Relaxed structures: amorphous Sb42As19Se39

A learned potential made each cell by melting and quenching, and DFT then relaxed it at 0 K.

A cell of the glass, with its volume free (As19Sb41Se38), relaxed in r2SCAN+rVV10:
98
Lattice="14.2776 0 0 0 14.2776 0 0 0 14.2776" pbc="T T T"
Sb 5.846 1.114 0.232
Se 7.766 8.737 0.204
Se 5.731 12.789 0.256
Sb 13.452 7.05 0.75
Sb 0.321 3.105 0.908
Sb 4.117 7.815 0.935
Se 3.338 1.513 0.989
Se 14.03 13.813 0.957
Sb 10.179 9.263 1.1
Sb 1.952 12.291 1.135
Sb 6.772 6.886 1.688
Sb 7.728 12.051 1.788
Se 12.273 2.645 2.121
As 8.949 0.175 2.247
Se 4.294 10.089 2.285
As 12.88 10.442 2.32
Se 6.928 1.469 2.579
Sb 3.961 4.015 2.599
Se 1.406 4.656 2.68
As 11.205 5.821 2.738
Sb 3.297 14.061 3.047
Sb 11.91 12.83 3.143
Sb 9.264 4.043 3.248
As 0.835 11.032 3.19
As 10.138 7.886 3.441
Sb 2.44 8.852 3.672
As 0.921 0.771 3.858
Se 6.429 12.004 4.006
Se 4.195 6.278 4.161
Se 14.14 7.315 4.312
Sb 12.259 9.134 4.594
Se 4.38 2.538 4.655
Sb 12.853 5.064 4.75
Se 10.133 11.569 4.794
Se 10.456 2.45 4.995
Sb 14.235 12.814 5.031
Sb 8.29 13.417 5.245
Se 8.041 5.194 5.283
As 6.533 8.196 5.774
Se 2.993 12.474 5.779
Sb 2.161 1.527 6.112
As 1.257 4.04 6.153
Sb 3.784 5.013 6.37
Sb 9.141 8.045 6.506
Sb 2.993 9.81 6.469
Sb 9.115 3.485 6.981
Se 7.12 1.775 7.099
Se 11.865 5.805 7.081
As 5.689 10.122 7.094
Se 3.056 7.329 7.588
Se 10.299 14.072 7.616
Sb 7.189 12.372 7.702
Se 0.181 0.316 7.753
As 6.098 6.874 7.905
As 13.297 7.695 7.852
As 8.945 10.418 7.942
Sb 11.398 11.505 7.925
As 1.08 10.571 8.257
Sb 2.178 13.046 8.406
As 0.929 4.549 8.519
Se 8.491 6.616 8.605
Sb 12.931 3.269 9.129
Se 11.648 8.888 9.08
As 3.903 1.549 9.176
Sb 6.11 3.095 9.165
As 5.659 8.933 9.267
Sb 9.221 13.798 9.981
Se 4.245 5.367 10.065
Sb 14.108 6.676 10.297
As 1.698 9.369 10.302
Sb 8.131 9.387 10.307
Sb 4.918 11.954 10.313
Sb 2.466 3.461 10.417
Se 11.924 5.269 10.511
Se 10.943 11.863 10.506
As 12.972 0.088 10.86
Se 10.865 1.326 10.999
Se 7.187 2.053 11.303
Se 14.075 2.189 11.3
Sb 8.994 4.032 11.327
Se 1.662 13.37 11.26
Sb 4.032 0.179 11.514
Sb 13.541 9.227 11.619
Se 7.15 11.485 11.569
Se 7.341 5.963 11.942
Sb 2.924 6.625 11.95
Sb 3.062 10.76 12.191
Sb 4.979 8.547 12.529
Sb 13.014 12.7 13.081
Se 13.8 4.938 13.522
Se 3.765 4.812 13.665
Se 11.283 7.623 13.683
Se 0.823 8.724 13.749
Se 9.743 4.044 13.814
Se 10.481 12.57 13.819
Sb 11.464 2.076 13.925
Sb 6.389 4.695 13.989
As 9.352 0.419 14.082

A cell of the glass, with its volume free (As19Sb43Se40), relaxed in r2SCAN+rVV10:
102
Lattice="14.4414 0 0 0 14.4414 0 0 0 14.4414" pbc="T T T"
Se 9.112 6.546 0.341
Sb 2.287 9.679 0.43
As 1.226 12.146 0.746
Se 9.758 1.51 0.813
Se 9.69 10.711 0.948
Se 4.927 7.549 1.013
Sb 13.186 11.157 1.021
Sb 7.874 14.005 1.112
Sb 7.428 9.456 1.186
Sb 11.002 4.284 1.549
Sb 14.118 0.702 1.628
Sb 6.8 3.847 1.572
Se 12.055 13.454 1.629
As 5.957 11.631 1.773
Sb 3.345 5.533 1.935
Se 12.696 6.367 1.987
As 5.943 1.068 2.078
Se 1.507 3.127 2.079
Sb 7.775 6.412 2.549
As 4.08 14.043 2.751
As 12.511 2.477 2.993
Sb 1.225 8.995 3.246
Se 5.068 4.342 3.538
Se 9.464 4.618 3.626
As 9.165 14.087 3.668
Sb 4.993 9.959 3.775
Sb 2.59 1.593 3.9
Se 0.614 14.329 3.948
Se 2.656 7.019 4.088
Sb 14.044 4.405 4.246
Se 2.671 10.983 4.241
Se 12.051 11.067 4.344
As 10.877 1.368 4.448
Sb 7.133 1.21 4.631
Se 8.823 9.391 4.596
Sb 11.377 8.608 4.784
As 6.64 11.709 4.936
Sb 5.019 13.776 5.282
Sb 10.138 12.472 5.724
As 12.262 14.2 5.698
Se 11.929 4.997 5.84
Se 14.168 8.398 5.962
Sb 7.888 7.484 6.086
Se 0.764 3.186 6.278
Sb 3.997 4.563 6.761
Sb 0.376 11.482 6.783
As 5.644 8.771 6.912
Se 8.477 0.162 7.033
Se 4.131 1.998 7.124
Sb 9.826 2.405 7.069
As 6.759 10.937 7.309
Se 6.537 4.815 7.43
As 0.706 6.824 7.408
Se 11.359 8.764 7.413
Se 1.296 13.898 7.548
Se 12.075 1.165 7.651
Sb 13.592 4.615 7.777
As 9.129 8.481 8.256
Se 2.104 10.103 8.258
Sb 4.592 12.186 8.441
Sb 6.297 2.431 8.614
Se 12.926 11.599 8.587
As 2.969 4.777 9.211
Sb 10.143 6.164 9.166
Sb 6.026 7.906 9.447
As 3.451 7.141 9.499
Sb 14.109 13.795 9.532
Se 9.315 2.833 9.658
Se 0.176 7.217 9.809
Se 5.892 13.954 9.891
Sb 8.808 0.071 10.23
Se 0.777 2.254 10.436
As 5.011 10.289 10.389
Sb 12.153 7.814 10.54
Sb 0.816 9.979 10.509
Sb 3.242 1.14 10.665
Sb 4.778 3.622 10.767
Se 1.653 12.622 11.046
Se 9.202 11.838 11.253
Se 11.352 0.16 11.403
Se 8.772 6.109 11.395
Sb 11.515 2.773 11.676
Sb 9.177 8.718 11.831
As 3.13 9.685 11.983
Sb 3.074 7.013 12.095
Sb 6.496 11.675 12.247
Se 7.491 1.121 12.298
Se 12.112 6.024 12.529
Sb 1.179 3.088 12.87
Se 12.415 11.282 12.912
As 6.866 9.155 13.048
As 0.765 13.513 13.148
Sb 5.675 6.362 13.209
Sb 8.979 2.997 13.258
Sb 10.427 12.904 13.385
Sb 2.821 0.768 13.584
Se 14.429 8.688 13.772
Se 13.198 2.707 13.865
Sb 14.136 6.154 14.233
Se 4.853 3.987 14.25
Sb 10.831 8.558 14.26
Se 4.526 11.734 14.311

A cell of the glass, with its volume free (As19Sb41Se38), relaxed in r2SCAN+rVV10:
98
Lattice="14.2639 0 0 0 14.2639 0 0 0 14.2639" pbc="T T T"
Sb 1.265 2.877 0.15
As 13.675 0.764 0.24
As 11.78 4.786 0.533
As 3.995 13.588 0.464
As 12.776 7.05 0.555
Se 12.714 11.562 0.781
As 2.558 11.705 1.312
As 8.49 3.508 1.546
As 9.555 1.272 1.622
Se 5.929 8.437 1.698
Se 8.75 11.154 1.703
Se 0.54 4.631 1.901
Sb 5.67 1.867 2.034
Sb 12.122 1.97 2.056
As 4.329 5.097 2.191
Se 3.122 1.552 2.537
As 10.303 4.853 2.53
Se 8.958 6.858 2.54
Sb 6.325 11.798 2.544
As 1.242 13.252 2.749
Sb 3.858 7.577 3.072
Se 0.381 9.215 3.11
Sb 12.897 7.221 3.201
Sb 13.419 11.677 3.336
Sb 2.445 3.908 3.641
As 6.334 14.251 3.808
Sb 6.175 4.092 3.873
Sb 10.136 10.772 3.91
Se 12.293 0.164 4.051
Sb 8.979 0.282 4.064
As 10.453 8.072 4.068
Sb 0.127 1.888 4.394
Se 3.514 10.482 4.463
As 5.563 7.323 5.1
Sb 2.508 13.073 5.178
As 12.793 3.857 5.305
Se 1.59 6.295 5.253
Se 7.936 10.668 5.309
Se 9.023 2.537 5.415
Se 4.43 3.478 5.787
Sb 0.998 9.222 5.779
Se 0.401 11.827 6.223
As 12.471 9.071 6.285
Sb 4.97 9.628 6.446
Se 1.268 0.982 6.467
Sb 11.337 2.102 6.701
Sb 11.523 6.566 6.731
Sb 3.789 6.125 6.757
Sb 0.421 4.364 7.169
Se 9.13 7.551 7.312
Sb 11.365 12.083 7.341
Se 8.07 13.602 7.532
Sb 6.437 2.351 7.729
Sb 8.678 11.024 7.793
Se 6.559 4.947 7.884
Se 3.191 8.645 8.064
Sb 4.522 13.017 8.327
Se 10.348 3.779 8.488
Sb 12.808 10.04 8.756
Sb 13.377 6.335 8.905
Se 3.966 1.315 9.02
Se 13.724 2.547 9.096
Sb 2.049 11.561 9.215
Se 11.258 13.927 9.228
Sb 8.378 6.186 9.371
Se 2.545 5.141 9.605
Se 0.949 13.846 9.972
Se 7.534 2.145 10.127
As 12.184 4.157 10.063
Se 6.614 8.06 10.067
Se 10.923 8.795 10.08
Sb 8.291 13.866 10.122
Se 5.871 12.537 10.472
Sb 1.661 3.074 10.858
Sb 12.993 13.107 11.065
Sb 4.769 5.499 11.211
Sb 1.822 8.446 11.37
Sb 5.053 1.033 11.509
Se 3.104 10.742 11.493
Se 9.332 11.359 12.11
As 12.735 1.308 12.259
Sb 11.582 9.974 12.295
Se 10.355 1.287 12.406
Se 0.23 4.455 12.539
Se 4.085 3.336 12.572
Sb 10.542 5.711 12.609
Sb 7.372 8.217 12.56
Se 2.855 14.151 12.654
As 3.31 6.915 12.997
Sb 8.369 3.916 13.121
Se 6.603 5.84 13.514
Se 0.514 9.095 13.55
Sb 0.694 11.697 13.577
Se 7.293 14.112 13.608
Sb 4.807 9.057 13.677
Sb 9.788 13.283 13.877
As 5.938 12.14 14.11
Sb 10.376 8.151 14.209

A cell of the glass, with its volume free (As19Sb43Se40), relaxed in r2SCAN+rVV10:
102
Lattice="14.5733 0 0 0 14.5733 0 0 0 14.5733" pbc="T T T"
Se 5.656 4.202 0.118
Sb 14.406 3.563 0.2
Se 13.179 9.756 0.158
Sb 6.902 9.659 0.779
As 2.356 3.166 1.479
Se 9.856 3.7 1.502
Se 12.914 1.738 1.567
Se 4.365 11.919 1.642
Sb 9.129 0.035 1.669
Se 13.772 5.822 1.759
Se 5.367 7.785 1.813
As 1.671 8.373 2.023
Sb 11.648 13.159 2.024
Se 1.753 14.475 1.963
As 2.901 5.447 2.237
Sb 9.728 7.458 2.237
Se 10.738 10.718 2.396
Se 5.599 1.072 2.526
Sb 14.5 10.377 2.473
Se 7.913 12.564 2.696
Sb 8.25 5.119 3.024
Sb 11.772 3.372 3.256
Sb 3.803 9.226 3.478
Sb 5.576 13.275 3.578
Sb 3.451 2.024 3.689
Sb 12.793 8.367 3.7
As 4.584 4.475 3.797
Sb 0.615 5.089 3.758
Sb 0.087 13.706 3.92
Se 8.311 8.749 4.071
As 10.54 1.405 4.7
As 14.299 1.67 4.755
Sb 9.862 10.735 4.811
Se 9.844 5.412 5.075
Se 0.002 7.196 5.211
Se 1.382 10.402 5.24
Se 4.335 7.607 5.524
As 3.235 5.423 5.618
Se 7.017 2.847 5.662
Sb 2.213 12.879 5.718
Se 11.927 9.543 5.871
As 12.434 1.253 6.296
As 12.609 13.365 6.272
Sb 9.486 3.204 6.405
As 1.265 2.016 6.636
Se 7.617 14 6.57
As 0.428 4.225 7.403
Sb 7.35 8.511 7.44
Se 4.235 4.281 7.504
Sb 1.501 8.948 7.472
As 4.167 0.506 7.741
Se 7.344 5.949 7.819
Sb 0.23 12.944 7.822
Sb 6.663 1.504 7.88
Sb 12.182 6.289 7.985
Sb 6.676 12.017 7.983
Se 3.069 10.808 8.348
Sb 10.721 12.824 8.255
As 0.345 0.902 8.604
Se 9.53 9.225 8.748
As 12.959 3.813 8.796
Se 10.095 0.693 8.952
Sb 13.751 9.831 9.051
Sb 2.286 4.243 9.317
As 4.785 13.325 9.353
Se 5.945 9.035 9.618
Sb 5.57 6.056 9.805
Sb 9.915 6.308 9.81
Sb 2.682 1.361 9.859
As 13.707 7.33 9.928
As 8.289 12.341 10.093
Se 12.354 12.773 10.298
Sb 12.087 0.782 10.65
Se 5.525 3.444 10.712
Se 10.174 3.847 10.852
Se 14.05 4.252 10.922
Sb 2.997 10.492 10.924
Sb 8.067 9.791 11.033
Sb 6.697 14.352 11.011
Se 2.825 7.861 11.174
As 0.354 10.771 11.307
Sb 11.632 7.972 11.536
Se 7.141 6.486 11.874
Sb 12.065 3.946 12.642
Sb 7.258 3.989 12.601
Sb 0.483 8.588 12.911
Se 5.891 12.793 12.927
Se 0.554 1.51 13.016
Se 5.634 9.652 13.064
Se 2.221 12.826 13.099
Se 11.258 0.532 13.185
Se 2.005 5.078 13.262
Sb 8.934 13.899 13.377
Se 11.771 6.341 13.523
Se 9.658 11.397 13.513
Sb 3.559 3.083 13.602
Sb 4.128 7.458 13.625
Sb 12.174 12.17 13.84
Sb 0.31 13.992 14.423
Se 8.548 7.81 14.54
As 2.492 9.403 14.522
Sb 4.11 13.91 14.519

A cell of the glass, with its volume free (As19Sb41Se38), relaxed in r2SCAN+rVV10:
98
Lattice="14.3096 0 0 0 14.3096 0 0 0 14.3096" pbc="T T T"
Sb 13.336 13.712 0.042
Sb 5.726 13.007 0.515
Sb 14.096 7.421 0.872
Se 10.845 13.928 0.949
As 7.483 5.781 1.071
As 3.011 9.707 1.204
Sb 3.374 7.038 1.262
Se 8.334 10.915 1.3
Sb 14.272 11.226 1.399
Se 3.418 14.083 1.389
Sb 13.988 3.143 1.463
As 12.296 9.399 1.539
Se 0.205 0.64 2.072
Sb 9.434 7.421 2.09
Sb 9.388 2.54 2.208
Se 11.196 5.448 2.184
Sb 10.507 11.845 2.423
Se 7.798 0.5 2.732
Sb 4.713 1.677 2.705
Se 7.367 4.129 2.762
Se 5.344 7.43 2.894
Se 2.758 3.448 3.014
As 1.303 7.045 3.057
As 5.234 11.311 3.289
As 1.816 9.415 3.437
Sb 3.223 12.756 4.319
Se 13.251 12.081 4.489
Sb 9.075 13.388 4.461
Sb 4.254 9.096 4.614
Se 10.364 2.572 4.7
As 7.922 9.569 4.727
Sb 11.208 5.022 4.774
Se 12.215 8.509 4.846
As 6.928 11.813 5.031
Sb 13.041 0.327 5.078
Se 4.649 0.515 5.054
Se 9.11 6.579 5.145
Se 0.08 4.379 5.516
Sb 2.543 3.518 5.612
Sb 6.605 5.87 5.811
Sb 14.107 9.972 5.839
Sb 6.932 2.836 6.02
Se 3.327 6.142 5.962
Sb 10.298 10.123 5.96
Se 0.953 0.922 6.254
As 6.732 8.696 6.738
Se 3.36 11.641 6.753
Sb 0.887 6.474 6.935
Se 11.761 0.359 7.416
As 7.418 0.275 7.553
As 8.951 3.622 7.589
Sb 9.233 8.088 7.819
Sb 5.728 11.073 7.786
As 5.282 3.495 8.024
Se 12.774 10.761 8.023
Sb 13.445 2.242 8.135
Se 12.179 6.72 8.157
Sb 7.153 5.352 8.627
Sb 9.663 11.83 8.666
Sb 1.064 13.223 8.818
Se 1.25 4.928 9.032
As 8.642 1.708 9.148
Se 1.267 8.7 9.135
As 6.18 1.571 9.287
Se 3.475 13.868 9.526
Se 4.432 9.754 9.648
Sb 12.975 8.755 9.661
Sb 7.209 12.845 9.792
Se 9.748 9.594 10.018
Se 0.018 0.868 10.188
Se 11.53 3.13 10.19
As 4.411 6.511 10.23
Sb 11.06 5.632 10.359
Sb 10.898 13.708 10.537
Sb 1.835 6.765 10.835
Se 3.733 4.27 11.166
Sb 0.753 11.506 11.191
Sb 6.334 10.058 11.472
Se 12.495 11.911 11.681
Sb 3.034 0.664 11.83
As 7.034 5.265 11.888
Sb 13.913 3.637 12.066
Se 12.939 6.154 12.08
Se 8.869 13.129 12.158
As 6.463 2.074 12.252
As 5.538 14.123 12.383
Sb 5.536 7.419 12.525
Se 1.908 12.907 13.011
Sb 11.68 9.391 13.242
Sb 9.043 10.555 13.153
Sb 5.102 4.097 13.402
Sb 9.123 4.663 13.497
Se 8.375 2.103 13.717
Se 4.958 10.716 13.676
Se 12.268 2.649 13.83
Se 9.745 7.637 13.769
Se 1.471 3.737 14.009
As 1.122 9.476 13.983

A cell of the glass, with its volume free (As19Sb43Se40), relaxed in r2SCAN+rVV10:
102
Lattice="14.4239 0 0 0 14.4239 0 0 0 14.4239" pbc="T T T"
Sb 1.823 13.189 0.067
Sb 4.795 6.373 0.181
As 6.954 4.761 0.416
Se 1.907 8.446 0.408
Sb 10.231 3.887 0.622
Sb 9.457 8.219 0.63
Se 6.944 9.227 0.92
As 9.627 11.77 0.95
Se 0.217 0.482 1.153
Sb 7.237 12.943 1.233
Se 7.511 1.146 1.525
As 11.11 13.586 1.725
Se 2.612 11.942 2.211
Se 2.736 1.964 2.558
Se 13.242 8.911 2.941
Sb 4.277 4.691 3.037
As 0.337 4.444 3.07
Sb 4.654 0.387 3.227
Sb 12.162 6.509 3.215
As 9.608 7.443 3.218
Se 12.561 12.29 3.271
Sb 2.032 6.499 3.449
Sb 8.226 5.101 3.549
Se 11.202 3.438 3.629
Se 7.942 12.692 3.745
Se 6.051 6.568 3.776
As 11.405 10.194 3.804
Sb 10.014 1.129 4.049
Se 4.852 10.254 3.982
Sb 1.288 13.023 4.114
Sb 7.464 10.137 4.3
Sb 6.239 2.367 4.707
As 12.401 0.537 5.174
Sb 2.069 2.186 5.378
As 0.054 4.164 5.397
Se 1.525 10.743 5.431
Se 3.426 14.073 5.477
As 4.186 3.856 5.562
As 12.278 2.979 5.811
As 12.305 6.262 5.895
As 1.849 6.313 6.099
Sb 14.16 8.192 6.102
As 3.82 10.541 6.149
Se 8.958 5.097 6.175
Se 11.758 10.126 6.188
Sb 10.085 7.761 6.334
Sb 6.262 7.821 6.505
Sb 6.211 12.874 6.532
As 9.578 1.586 6.69
As 3.579 8.065 6.712
Se 8.131 11.09 6.652
As 10.965 13.965 6.953
Sb 7.002 1.158 7.246
Se 0.107 13.646 7.432
Sb 6.629 5.161 7.585
Se 2.84 2.171 8.001
Se 13.312 2.593 8.746
Sb 11.339 4.364 8.724
Se 0.196 8.076 8.706
Sb 2.256 13.843 8.925
Se 10.118 7.364 8.953
As 6.223 8.941 9.013
Sb 0.006 10.688 9.114
Se 5.599 12.533 9.057
Sb 12.602 14.348 9.109
Sb 1.836 4.165 9.289
Sb 3.771 7.869 9.427
Se 2.515 11.141 9.525
Se 4.289 5.303 9.556
Sb 9.185 10.549 9.63
Sb 9.338 2.364 9.74
Sb 7.68 6.811 9.82
Se 11.519 11.609 9.804
Sb 7.895 13.249 9.97
Se 4.562 1.835 10.885
Se 1.023 0.147 11.098
Se 7.696 3.835 11.109
Se 11.65 5.092 11.211
Se 10.892 1.364 11.603
Sb 12.908 7.966 11.595
Se 0.717 6.501 11.728
Sb 2.233 2.535 11.78
Sb 13 3.007 11.841
As 14.339 10.32 11.868
Sb 4.373 13.804 11.886
Se 9.511 9.574 12.09
Se 5.418 7.444 12.274
Sb 2.362 9.195 12.389
Se 6.985 13.517 12.419
Sb 10.426 11.92 12.803
Sb 6.304 9.848 12.869
Sb 6.781 2.526 13.267
Sb 8.898 5.857 13.376
Se 4.005 11.003 13.536
Se 3.067 4.661 13.757
Sb 12.933 11.107 14.039
Sb 12.748 14.042 14.02
As 9.173 1.584 14.081
Se 12.529 7.604 14.113
Se 3.808 0.432 14.215
Sb 0.591 6.225 14.306
Se 12.664 3.426 14.409
